Relaxed crystal structures

ZrSi2O6 (C2/c), relaxed in r2SCAN:
{"group": "C2/c", "cell": {"a": 9.901, "b": 9.202, "c": 5.373, "beta": 109.2}, "sites": [["Zr", "4e", 0, 0.1175, 0.25], ["Si", "8f", 0.2011, 0.4208, 0.2432], ["O", "8f", 0.1228, 0.0643, 0.6418], ["O", "8f", 0.1447, 0.2553, 0.2124], ["O", "8f", 0.1442, 0.4998, 0.9595]]}
